Relaxed structures: amorphous SiO2/HfO2 with an oxide layer of 50% Na and 50% W

Each slab has the added oxide between SiO2 below and HfO2 above. Learned potentials melted, quenched and relaxed it. DFT then relaxed only its middle, for up to 12 steps.

A slab (Hf24Na4O110Si24W4), relaxed in r2SCAN:
166
Lattice="10.5 0 0 0 10.5 0 0 0 29" pbc="T T F"
O 9.397 2.346 5.025
O 8.346 4.826 5.032
O 0.727 4.237 5.059
Si 9.644 3.925 5.427
O 1.41 1.772 5.495
O 10.32 10.194 5.516
O 6.551 6.678 5.639
O 3.377 3.662 5.703
Si 10.37 1.303 5.811
Si 1.814 3.294 5.905
O 2.364 9.515 6.02
Si 7.235 5.285 6.149
O 4.699 8.564 6.244
O 6.019 4.172 6.294
Si 0.819 9.331 6.471
O 4.219 6.012 6.564
Si 5.361 7.169 6.631
Si 4.443 4.417 6.686
O 0.429 7.787 6.799
O 9.6 4.135 7.014
Si 3.451 9.07 7.148
O 9.992 1.498 7.393
O 1.483 3.366 7.503
O 7.773 5.666 7.658
O 2.749 7.837 7.986
O 0.869 9.965 7.971
Si 0.24 4.218 8.133
Si 1.226 7.245 8.148
O 4.112 3.984 8.211
O 0.948 5.666 8.244
O 5.928 7.349 8.159
O 4.053 10.207 8.151
Si 10.428 0.563 8.646
Na 7.525 4.05 8.982
O 9.008 10.341 8.952
O 6.364 0.024 9.459
O 9.914 4.018 9.493
Si 5.287 6.949 9.631
Si 4.82 9.955 9.585
Si 3.647 4.357 9.696
O 0.829 7.785 9.664
O 0.63 1.431 9.819
O 3.935 5.969 9.767
Si 7.818 10.104 9.987
O 2.16 3.723 10.06
O 4.837 8.432 10.16
O 6.331 6.145 10.606
O 4.066 0.336 10.69
O 7.807 8.592 10.672
Si 1.321 2.522 10.831
O 4.561 3.578 10.78
Si 9.889 4.549 11.033
Si 0.742 7.48 11.239
O 8.477 0.243 11.383
O 8.305 4.577 11.354
O 0.104 5.964 11.403
O 0.211 3.33 11.724
O 2.21 1.695 11.878
Si 7.037 5.496 11.934
O 10.127 8.473 11.939
Si 8.693 9.191 11.918
Si 3.543 0.806 12.134
O 2.121 7.741 12.092
Si 4.668 3.483 12.404
O 4.667 1.86 12.733
O 6.008 4.386 12.659
O 3.15 10.024 13.048
O 7.568 6.463 13.056
O 3.397 4.121 13.221
O 8.133 9.32 13.435
Si 2.523 8.568 13.491
Na 9.672 6.475 13.767
O 1.182 5.552 14.066
O 1.103 8.557 14.271
O 0.634 2.919 14.424
W 1.936 4.053 14.518
O 3.66 7.955 14.552
Na 6.384 5.572 14.769
O 3.177 2.327 15.135
O 5.843 3.222 15.158
W 7.954 9.125 15.231
O 6.392 8.468 15.477
O 9.214 7.923 15.628
Na 9.416 2.433 15.767
W 4.68 2.296 16.041
O 8.502 0.13 16.079
Si 3.889 7.517 16.136
O 5.294 0.6 16.155
Hf 0.764 8.362 16.203
O 2.091 4.419 16.305
O 4.857 6.214 16.312
O 8.846 5.029 16.402
O 1.888 9.944 16.387
O 2.317 7.11 16.576
O 4.249 8.554 17.411
O 4.43 3.407 17.522
O 0.101 6.885 17.753
O 10.454 1.525 17.93
O 7.065 4.063 17.904
O 7.131 9.293 17.945
O 10.381 9.419 17.894
O 3.523 1.048 18.049
Hf 1.667 5.494 17.973
O 7.196 6.524 17.986
Hf 1.62 0.222 18.134
O 7.014 1.315 18.066
W 8.611 5.171 18.12
Hf 5.383 10.414 18.148
O 10.416 4.447 18.25
Hf 5.387 5.334 18.157
Hf 8.717 0.1 18.333
O 3.545 5.992 18.548
O 2.005 3.788 19.227
O 1.973 9.082 19.307
Hf 3.628 2.609 19.45
Hf 6.954 2.688 19.52
Hf 0.099 2.813 19.497
Hf 3.605 7.811 19.455
Hf 0.043 7.972 19.48
Hf 7.09 7.953 19.493
O 8.686 3.852 19.639
O 5.244 9.066 19.7
O 5.264 3.865 19.761
O 8.901 6.528 19.795
O 8.802 9.125 19.816
O 5.308 1.258 19.907
O 1.638 6.626 19.929
O 5.478 6.573 19.891
O 1.741 1.389 19.95
O 8.826 1.355 19.952
O 0.055 2.465 21.582
O 3.561 2.461 21.58
O 7.061 2.463 21.581
O 0.053 7.716 21.594
O 3.56 7.713 21.592
O 7.062 7.715 21.593
O 0.063 5.19 21.788
O 3.563 5.188 21.784
O 7.064 5.188 21.785
O 0.062 10.437 21.78
O 3.562 10.434 21.777
O 7.063 10.435 21.78
Hf 5.314 1.049 22.063
Hf 1.812 1.05 22.063
Hf 8.812 1.053 22.066
Hf 1.813 6.302 22.077
Hf 5.315 6.301 22.077
Hf 8.812 6.306 22.08
Hf 0.063 3.714 23.169
Hf 3.563 3.712 23.166
Hf 7.064 3.712 23.168
Hf 0.061 8.969 23.176
Hf 3.562 8.968 23.172
Hf 7.063 8.967 23.175
O 1.812 2.42 23.534
O 5.312 2.419 23.535
O 8.811 2.42 23.541
O 1.81 7.673 23.547
O 5.311 7.672 23.549
O 1.816 4.86 23.6
O 5.313 4.859 23.599
O 8.814 4.861 23.601
O 8.81 7.673 23.555
O 1.814 10.115 23.594
O 5.311 10.115 23.595
O 8.813 10.117 23.597

A slab (Hf24Na4O110Si24W4), relaxed in r2SCAN:
166
Lattice="10.5 0 0 0 10.5 0 0 0 30" pbc="T T F"
O 9.19 0.723 5.502
O 6.332 1.3 5.481
O 3.861 0.31 5.645
O 1.359 10.039 5.728
O 3.289 8.157 5.908
O 3.444 5.372 6.061
Si 7.74 1.018 6.256
Si 4.929 1.329 6.335
Si 2.856 9.693 6.291
Si 10.483 0.13 6.373
O 4.402 2.863 6.415
Si 3.821 6.833 6.688
O 5.456 6.79 6.705
Si 3.469 4.04 7.011
O 7.414 4.981 6.974
O 7.447 10.14 7.038
O 1.947 3.514 7.06
O 8.003 7.577 7.071
O 0.426 1.409 7.243
O 7.867 2.301 7.242
O 9.841 3.925 7.209
O 9.927 9.384 7.247
Si 6.879 6.454 7.399
Si 0.567 2.962 7.635
Si 8.284 3.799 7.67
Si 8.409 9.022 7.676
O 5.157 0.792 7.869
O 3.045 9.826 7.921
O 3.082 6.84 8.166
O 3.98 4.497 8.516
O 5.314 8.679 8.689
Si 4.472 10.071 8.694
O 6.716 6.516 9.018
O 0.556 2.949 9.253
O 8.104 3.951 9.262
O 8.279 9.181 9.268
Si 3.355 5.729 9.365
Si 5.662 7.492 9.785
O 4.33 0.085 10.204
O 2.209 4.903 10.222
O 4.394 6.588 10.306
Si 1.642 3.342 10.415
O 9.612 5.788 10.377
O 2.831 2.225 10.482
Si 8.316 4.772 10.651
Si 7.833 9.034 10.808
O 6.335 8.385 10.98
O 0.767 7.865 11.092
Si 3.26 0.81 11.173
O 2.011 10.266 11.246
O 7.096 5.404 11.403
Si 9.95 6.961 11.422
O 8.727 7.959 11.555
O 8.147 10.429 11.583
O 8.869 3.617 11.72
O 0.92 3.166 11.859
Si 1.292 9.083 12.063
O 3.935 0.963 12.625
Si 10.034 3.083 12.673
Na 6.764 3.592 12.716
O 0.004 9.771 12.751
Si 9.128 0.071 12.882
O 10.028 6.34 12.9
Na 6.099 6.669 12.982
O 9.447 1.645 13.2
O 2.244 8.416 13.174
O 4.863 3.268 13.622
Si 4.797 1.715 13.783
O 6.279 1.009 13.947
O 10.285 4.01 14.025
O 1.832 5.829 13.956
Si 0.24 5.577 14.08
O 8.322 9.887 14.146
O 4.222 6.9 14.242
Si 2.708 7.247 14.2
O 7.322 4.782 14.657
O 1.255 1.465 14.802
Na 4.116 4.797 15.045
O 4.068 1.31 15.225
W 7.356 0.324 15.458
O 10.252 6.297 15.485
O 1.994 7.724 15.665
O 7.287 2.228 15.88
W 2.446 1.297 16.04
W 7.266 3.992 16.203
O 6.164 9.939 16.302
Na 10.168 2.431 16.432
O 8.76 0.247 16.645
O 2.125 10.221 16.79
O 8.924 4.334 16.87
O 5.639 4.609 16.874
W 0.885 6.848 16.871
O 1.936 5.452 17.009
O 2.143 2.7 17.081
O 0.927 8.243 18.164
O 10.235 6.188 18.254
O 3.91 0.571 18.59
O 7.162 0.668 18.644
O 7.304 3.337 18.617
O 7.333 5.812 18.636
O 0.289 0.398 18.692
O 4.011 3.278 18.749
O 3.877 5.744 18.701
O 3.874 8.562 18.705
O 7.307 8.656 18.662
O 0.285 3.47 18.774
Hf 2.299 4.343 18.814
Hf 8.868 10.102 18.805
Hf 2.205 9.905 18.873
Hf 8.992 4.635 19.013
Hf 5.604 4.705 19.032
Hf 5.567 9.865 19.012
O 1.885 6.009 20.075
Hf 0.297 7.247 20.131
Hf 3.772 7.179 20.139
Hf 0.319 1.939 20.158
Hf 3.868 1.909 20.206
Hf 7.259 2.022 20.184
Hf 7.348 7.282 20.158
O 2.1 0.832 20.356
O 8.999 0.891 20.351
O 9.228 8.684 20.389
O 5.565 0.799 20.516
O 9.108 6.1 20.492
O 5.595 6.166 20.456
O 2.13 3.321 20.597
O 9.012 3.361 20.64
O 1.999 8.583 20.57
O 5.595 8.639 20.633
O 5.632 3.388 20.657
O 0.333 2.224 22.28
O 3.829 2.225 22.282
O 7.331 2.224 22.281
O 0.333 7.475 22.284
O 3.83 7.474 22.285
O 7.328 7.476 22.285
O 0.33 4.746 22.473
O 3.83 4.746 22.478
O 7.331 4.746 22.476
O 0.33 9.996 22.476
O 3.833 9.998 22.474
O 7.329 9.996 22.479
Hf 2.08 3.628 22.766
Hf 5.58 3.629 22.766
Hf 9.08 3.628 22.765
Hf 2.081 8.879 22.768
Hf 5.579 8.877 22.771
Hf 9.08 8.878 22.77
Hf 0.331 0.963 23.862
Hf 3.832 0.963 23.863
Hf 7.331 0.962 23.864
Hf 0.331 6.212 23.863
Hf 3.83 6.212 23.866
Hf 7.33 6.212 23.864
O 5.581 2.246 24.233
O 9.08 2.248 24.234
O 2.079 2.252 24.238
O 2.08 7.503 24.241
O 5.577 7.497 24.241
O 9.081 7.499 24.238
O 2.078 5.061 24.292
O 5.581 5.057 24.295
O 9.081 5.059 24.293
O 2.082 10.312 24.291
O 5.58 10.306 24.3
O 9.081 10.309 24.296

A slab (Hf24Na4O110Si24W4), relaxed in r2SCAN:
166
Lattice="10.5 0 0 0 10.5 0 0 0 29" pbc="T T F"
O 3.067 4.83 5.062
O 4.667 7.1 5.13
O 5.625 4.54 5.182
O 2.52 8.545 5.257
O 5.421 1.825 5.443
O 1.335 2.779 5.472
O 0.708 10.421 5.515
Si 4.436 5.567 5.576
O 0.04 7.7 5.592
O 4.965 9.688 5.575
O 9.241 5.176 5.703
O 7.597 3.036 5.941
Si 4.02 8.399 5.867
O 3.071 0.876 5.963
Si 5.995 3.208 6.047
Si 1.106 8.886 5.975
Si 1.522 1.25 6.077
Si 2.011 4.146 6.104
Si 4.64 0.647 6.208
Si 10.241 6.297 6.37
O 1.077 5.396 6.558
Si 8.636 4.002 6.672
O 4.352 5.691 7.197
O 9.753 3.099 7.413
O 2.792 3.655 7.457
O 3.855 8.33 7.496
O 1.115 1.322 7.622
O 5.402 3.393 7.571
O 1.316 8.785 7.601
O 5.012 0.699 7.793
O 7.817 4.798 7.828
O 9.558 6.74 7.789
Si 4.153 4.334 8.056
Si 10.461 2.067 8.431
Si 2.661 8.774 8.519
Si 8.626 5.834 8.758
O 2.986 10.232 9.118
Si 4.327 0.633 9.222
O 9.479 1.05 9.238
O 0.747 2.872 9.614
O 4.163 4.809 9.571
Na 0.337 7.371 9.579
O 9.614 5.01 9.729
O 7.761 6.798 9.719
O 3.908 2.093 9.81
O 2.581 7.762 9.803
O 0.155 9.31 10.229
O 5.386 10.453 10.23
Si 9.853 0.083 10.571
Si 4.524 5.156 11.106
Si 0.728 2.584 11.207
O 5.866 6 11.283
Si 7.339 6.613 11.302
Si 3.714 2.421 11.406
Si 9.713 5.046 11.356
Si 3 7.71 11.407
O 8.505 10.328 11.469
O 0.266 1.089 11.558
O 0.215 6.292 11.591
O 3.393 6.161 11.667
O 4.107 8.818 11.747
O 2.209 2.835 11.784
O 4.61 3.71 11.836
Si 4.941 10.208 11.779
O 10.233 3.652 11.92
O 8.271 5.445 11.96
O 7.492 7.965 12.124
O 4.052 1.03 12.152
O 1.844 8.008 12.502
Si 7.72 9.516 12.609
O 6.214 10.101 12.706
Si 0.609 7.05 12.992
O 9.972 7.967 13.589
Na 1.758 10.202 13.562
O 0.997 5.82 13.972
O 8.279 9.711 14.138
O 7.42 1.756 14.151
O 3.925 10.338 14.372
O 9.816 3.982 15.312
O 5.05 4.715 15.369
W 7.532 0.755 15.533
Na 7.429 4.002 15.491
Hf 9.649 8.732 15.472
O 2.116 4.035 15.644
O 1.139 9.034 15.586
W 0.57 5.094 15.684
O 6.262 9.897 15.704
W 4.366 0.168 16.001
O 10.084 6.679 15.96
O 9.338 0.274 16.087
O 2.576 6.406 16.106
O 5.678 1.603 16.279
O 2.86 1.114 16.412
W 3.702 4.862 16.444
O 7.938 2.165 16.792
O 4.09 9.016 16.805
Hf 2.235 8.158 16.962
O 8.439 8.161 17.025
Na 6.169 7.446 17.175
O 3.609 3.448 17.604
O 0.533 5.169 17.655
O 4.392 5.848 17.845
O 7.837 5.461 17.856
O 0.834 0.155 18.049
O 7.7 0.082 18.077
Hf 9.492 1.297 18.082
Hf 9.425 6.725 18.059
O 0.633 7.89 18.096
O 4.42 0.693 18.308
Hf 6.357 1.631 18.348
Hf 2.376 1.621 18.419
O 0.517 2.643 18.445
O 2.725 8.596 19.02
O 8.227 2.566 19.171
O 5.784 3.326 19.16
O 5.953 8.457 19.252
Hf 0.924 4.35 19.548
Hf 7.572 4.442 19.527
Hf 4.201 4.584 19.531
Hf 0.721 9.343 19.554
Hf 7.699 9.342 19.62
Hf 4.354 9.6 19.573
O 9.295 8.124 19.667
O 2.623 3.125 19.802
O 9.554 0.241 19.937
O 9.55 5.348 19.927
O 2.436 5.645 19.991
O 2.448 0.364 20.06
O 6.129 0.435 20.095
O 5.946 5.604 20.116
O 0.749 4.427 21.679
O 4.246 4.425 21.68
O 7.746 4.426 21.678
O 0.748 9.677 21.677
O 4.246 9.675 21.678
O 7.748 9.676 21.675
O 0.749 1.704 21.871
O 4.248 1.703 21.872
O 7.747 1.703 21.871
O 0.749 6.953 21.872
O 4.248 6.952 21.875
O 7.749 6.952 21.871
Hf 2.498 0.59 22.162
Hf 5.997 0.59 22.161
Hf 9.498 0.591 22.16
Hf 2.497 5.839 22.164
Hf 5.998 5.839 22.163
Hf 9.499 5.84 22.162
Hf 0.749 3.175 23.261
Hf 4.248 3.175 23.263
Hf 7.748 3.175 23.262
Hf 0.748 8.427 23.262
Hf 4.249 8.425 23.262
Hf 7.749 8.425 23.259
O 2.495 4.47 23.638
O 5.998 4.471 23.637
O 9.498 4.468 23.635
O 2.496 9.72 23.635
O 5.999 9.721 23.634
O 9.496 9.719 23.632
O 2.499 2.028 23.686
O 5.998 2.029 23.686
O 9.498 2.028 23.685
O 2.498 7.279 23.687
O 6 7.28 23.685
O 9.498 7.278 23.687

A slab (Hf24Na4O110Si24W4), relaxed in r2SCAN:
166
Lattice="10.5 0 0 0 10.5 0 0 0 30" pbc="T T F"
O 4.816 9.271 5.48
O 5.303 1.534 5.606
O 2.946 6.941 5.703
O 7.318 10.379 5.691
O 1.127 8.597 5.794
O 5.71 4.229 5.907
Si 5.718 0.02 6.054
O 1.994 0.681 6.123
O 5.503 6.865 6.188
Si 4.252 7.87 6.196
O 0.053 6.23 6.27
O 7.854 5.862 6.406
Si 1.434 7.113 6.389
O 9.991 10.393 6.397
Si 5.011 2.874 6.488
O 3.381 3.003 6.454
O 0.699 2.908 6.564
Si 1.025 9.971 6.623
Si 8.499 0.38 6.703
O 8.59 2.023 6.681
Si 6.28 5.552 6.694
Si 2.096 2.129 6.88
Si 9.253 5.872 7.238
Si 9.8 2.844 7.411
O 5.594 0.103 7.677
O 3.852 8.416 7.663
O 9.397 4.352 7.777
O 5.571 2.79 8.033
O 1.685 7.072 8.009
O 8.112 10.235 8.146
O 1.512 9.627 8.153
O 6.005 5.307 8.296
O 2.183 1.842 8.484
O 9.069 6.907 8.502
Si 2.499 8.381 8.544
O 10.091 1.973 8.747
Si 6.66 10.375 8.859
Si 5.738 3.947 9.172
O 6.042 9.022 9.533
Si 1.051 2.056 9.663
O 4.336 4.006 9.902
O 7.076 3.596 9.967
O 2.919 8.185 10.046
O 6.684 0.935 10.066
Si 8.956 6.921 10.17
O 1.825 3.283 10.553
O 8.736 5.419 10.726
O 0.645 0.975 10.807
O 10.328 7.567 10.795
O 7.654 7.661 10.831
Si 3.209 4.056 11.043
Si 6.217 8.392 11.004
Si 7.782 4.243 11.264
O 2.964 5.659 11.251
Si 3.286 7.254 11.317
O 4.909 7.527 11.513
Si 6.985 0.633 11.624
O 8.588 0.487 11.79
O 8.806 3.209 11.956
Si 10.2 0.525 12.061
O 6.356 9.665 12.06
O 6.482 4.399 12.249
Si 0.539 7.997 12.231
O 2.17 7.839 12.342
O 3.987 3.404 12.351
O 6.155 1.733 12.482
O 0.179 9.556 12.505
Si 5.547 3.223 12.906
O 10.36 1.626 13.267
O 8.054 6.221 13.445
O 10.48 7.015 13.362
Si 9.321 2.863 13.452
O 10.099 4.208 14.011
W 9.395 5.87 14.446
O 8.119 2.581 14.452
O 5.58 3.313 14.507
Na 5.535 10.14 14.535
O 2.801 6.3 15.722
O 4.143 8.853 15.66
Na 4.178 4.573 15.775
O 0.047 6.737 15.802
O 8.309 5.482 15.888
W 6.913 2.693 16.025
O 10.288 9.705 16.033
O 6.465 1.034 16.093
O 5.268 6.599 16.648
W 3.568 7.546 16.662
O 8.507 7.968 16.91
W 10.348 8.185 16.878
Na 10.14 1.206 17.08
O 8.347 2.864 17.091
O 5.712 3.578 17.097
O 1.854 8.401 17.13
Hf 7.119 6.514 17.3
O 3.778 7.669 18.618
O 10.495 7.787 18.706
O 7.376 5.247 18.782
O 0.074 2.519 18.882
O 3.38 2.48 18.939
O 6.716 7.694 18.851
O 0.273 10.332 18.878
O 3.416 4.978 18.974
O 6.71 10.41 19.032
O 0.035 5.021 19.069
O 3.52 10.166 19.067
Hf 1.78 9.058 19.246
Na 8.572 9.1 19.2
O 6.969 2.75 19.269
Hf 5.11 3.574 19.27
Hf 8.834 3.661 19.277
Hf 1.715 3.69 19.465
Hf 5.278 9.082 19.459
Hf 10.462 1.017 20.519
Hf 3.55 6.317 20.494
Hf 10.434 6.405 20.526
O 1.801 7.465 20.5
Hf 3.438 1.106 20.555
Hf 7.038 1.145 20.565
Hf 7.062 6.415 20.564
O 8.855 2.282 20.725
O 8.745 7.434 20.696
O 5.128 2.22 20.767
O 5.299 4.958 20.823
O 5.205 7.525 20.831
O 1.707 2.243 20.857
O 8.716 4.929 20.969
O 1.792 4.978 21.029
O 1.748 10.182 20.994
O 8.759 10.347 21.018
O 5.198 10.236 21.079
O 3.498 0.872 22.654
O 6.994 0.868 22.656
O 10.499 0.867 22.661
O 3.501 6.121 22.662
O 6.996 6.118 22.665
O 10.496 6.117 22.665
O -0.001 3.591 22.856
O 3.493 3.595 22.857
O 6.995 3.594 22.856
O 3.494 8.846 22.86
O 6.997 8.84 22.855
O 10.496 8.842 22.852
Hf 1.746 4.706 23.149
Hf 5.245 4.708 23.15
Hf 8.748 4.707 23.147
Hf 1.745 9.958 23.141
Hf 5.247 9.955 23.143
Hf 8.745 9.957 23.142
Hf 3.495 2.119 24.242
Hf 6.994 2.12 24.24
Hf 10.496 2.121 24.243
Hf 3.495 7.371 24.246
Hf 6.997 7.369 24.247
Hf 10.496 7.374 24.244
O 1.754 0.825 24.615
O 5.247 0.825 24.614
O 8.739 0.829 24.612
O 1.752 6.078 24.619
O 5.246 6.075 24.624
O 8.748 6.077 24.62
O 1.744 3.265 24.675
O 5.242 3.265 24.67
O 8.748 3.268 24.667
O 1.742 8.518 24.669
O 5.247 8.515 24.668
O 8.747 8.519 24.668

A slab (Hf24Na4O110Si24W4), relaxed in r2SCAN:
166
Lattice="10.5 0 0 0 10.5 0 0 0 29" pbc="T T F"
O 3.835 1.949 5.053
O 5.42 7.312 5.051
O 4.566 9.791 5.135
O 7.179 9.641 5.213
O 4.214 4.76 5.3
O 2.009 0.063 5.486
O 0.617 8.298 5.543
O 9.753 10.49 5.545
O 2.869 7.014 5.59
Si 5.799 8.831 5.618
Si 3.579 0.453 5.696
O 0.619 5.64 5.679
Si 4.319 6.324 5.795
O 7.817 1.751 5.902
Si 3.627 3.347 5.898
Si 8.202 0.136 6.025
Si 0.658 9.84 6.041
O 2.006 3.444 6.076
Si 1.352 7.005 6.139
O 9.778 3.491 6.187
Si 0.667 4.243 6.509
Si 8.435 2.931 6.887
O 5.976 8.555 7.211
O 3.978 0.544 7.274
O 4.425 3.103 7.294
O 7.401 4.099 7.41
O 4.625 6.351 7.398
O 0.725 9.852 7.65
O 8.092 10.269 7.619
O 1.272 7.04 7.772
Si 4.677 1.736 8.133
O 0.771 4.534 8.107
Si 5.634 7.336 8.224
O 8.822 2.155 8.254
O 6.238 1.427 8.457
Si 7.788 0.97 8.668
O 6.863 6.361 8.673
Si 6.846 4.746 8.803
Si 1.073 5.888 8.994
Si 1.209 10.034 9.233
O 5.41 4.266 9.396
O 4.742 7.822 9.447
O 2.483 9.086 9.541
O 4.101 1.517 9.575
O 1.575 1.056 9.787
O 7.989 4.402 9.85
O 2.335 6.435 9.898
Si 3.271 7.802 10.116
O 8.097 0.843 10.23
O 10.449 5.512 10.18
O 0.034 9.472 10.23
Si 2.853 1.813 10.53
O 2.942 3.485 10.502
Si 4.494 4.076 10.754
Si 9.189 4.657 10.856
O 9.374 3.116 11.45
O 4.381 5.492 11.497
Si 8.536 1.662 11.59
O 5.256 3.059 11.711
O 3.64 7.859 11.695
Si 9.931 9.53 11.727
O 5.616 10.249 11.69
O 8.759 8.41 11.822
O 6.372 7.16 11.935
O 3.337 1.26 11.958
O 8.667 5.716 11.985
O 9.577 0.536 12.182
Si 7.921 7.115 12.344
W 5.317 1.26 12.436
Si 4.805 6.846 12.354
O 7.241 1.769 12.524
Na 2.34 5.815 12.828
O 0.55 9.101 12.925
O 2.567 3.779 13.825
O 4.456 6.675 13.869
O 8.007 7.163 13.976
O 5.018 1.036 14.132
W 0.544 9.574 14.747
O 10.414 0.648 14.975
O 4.89 3.854 15.446
W 3.022 3.733 15.482
O 9.582 5.625 15.602
O 9.902 8.387 15.561
O 2.077 9.388 15.641
W 8.551 7.052 15.73
Na 4.359 0.079 15.915
Na 9.605 3.325 15.915
Na 5.119 7.022 15.899
O 2.291 2.201 16.074
O 7.186 2.535 16.137
O 2.221 5.224 16.076
Si 6.299 3.858 16.249
O 6.965 5.364 16.195
O 7.196 8.358 16.191
O 8.659 7.006 17.718
O 3.315 0.175 17.9
O 6.013 0.178 17.894
O 8.53 0.208 17.853
O 3.324 3.705 17.874
O 5.946 3.84 17.887
O 3.363 7.265 17.851
O 0.823 0.177 17.984
O 0.777 3.677 17.978
O 8.492 3.736 18.045
O 0.865 7.235 17.978
Hf 7.282 9.003 18.139
Hf 2.082 1.93 18.241
Hf 7.403 1.865 18.175
Hf 2.094 5.502 18.203
O 6.112 7.16 18.167
Hf 2.115 8.963 18.281
Hf 7.37 5.476 18.418
Hf 9.924 0.171 19.432
Hf 4.695 0.208 19.462
Hf 4.627 3.702 19.497
Hf 9.949 3.688 19.491
Hf 4.649 7.229 19.503
Hf 10.007 7.19 19.469
O 8.811 8.864 19.534
O 8.827 1.907 19.676
O 3.532 1.956 19.703
O 3.535 5.468 19.672
O 3.519 8.967 19.748
O 6.084 1.99 19.826
O 8.825 5.523 19.804
O 0.833 1.945 19.916
O 0.852 5.45 19.897
O 0.84 8.938 19.925
O 6.062 9.017 19.901
O 6.06 5.349 19.973
O 4.93 0.198 21.593
O 10.179 0.203 21.596
O 4.928 3.71 21.6
O 10.182 3.694 21.601
O 4.931 7.2 21.6
O 10.186 7.197 21.602
O 2.206 0.203 21.788
O 7.453 0.199 21.799
O 2.207 3.704 21.799
O 7.456 3.704 21.794
O 2.209 7.201 21.796
O 7.461 7.198 21.789
Hf 1.091 1.952 22.082
Hf 6.344 1.952 22.081
Hf 1.094 5.452 22.087
Hf 6.34 5.452 22.085
Hf 6.343 8.947 22.081
Hf 1.094 8.952 22.079
Hf 3.677 0.201 23.176
Hf 8.93 0.199 23.181
Hf 3.677 3.703 23.186
Hf 8.928 3.699 23.183
Hf 3.679 7.202 23.185
Hf 8.927 7.198 23.183
O 4.97 1.953 23.548
O 10.221 8.954 23.549
O 10.221 1.947 23.555
O 2.53 1.95 23.607
O 7.781 1.952 23.609
O 10.22 5.447 23.557
O 2.53 5.455 23.616
O 4.971 5.455 23.559
O 7.779 5.452 23.611
O 7.781 8.945 23.609
O 2.53 8.956 23.606
O 4.971 8.952 23.552
